Relaxed surfaces of Mo2Li3N4 (P-6m2)

Miller indices refer to the conventional cell with roughly a = 2.9 Å, c = 21.9 Å. A slab's termination, or an adsorbate's site, needn't be the most stable one. Unless it was free, the lattice is the bulk crystal's, which may come from another functional.

A (0001) slab (6 Li, 4 Mo and 8 N atoms, net moment 0.3 μB), relaxed in r2SCAN with the first 10 atoms held:
18
Lattice="2.9304 0 0 -1.4652 2.5378 0 0 0 35.0442" pbc="T T F"
Li 0 0 12.014
N 0 1.692 13.389
Mo 1.465 0.846 14.601
N 0 1.692 15.812
Li 0 0 17.187
N 1.465 0.846 18.624
Mo 0 1.692 19.792
N 1.465 0.846 21.107
Li 0 0 21.911
Li 1.465 0.846 23.449
Li 0 0 7.225
N 1.465 0.846 8.117
Mo 0 1.692 9.413
N 1.465 0.846 10.581
N 0 0 24.309
Mo 0 1.692 25.596
N 0 0 26.865
Li 1.465 0.846 27.786
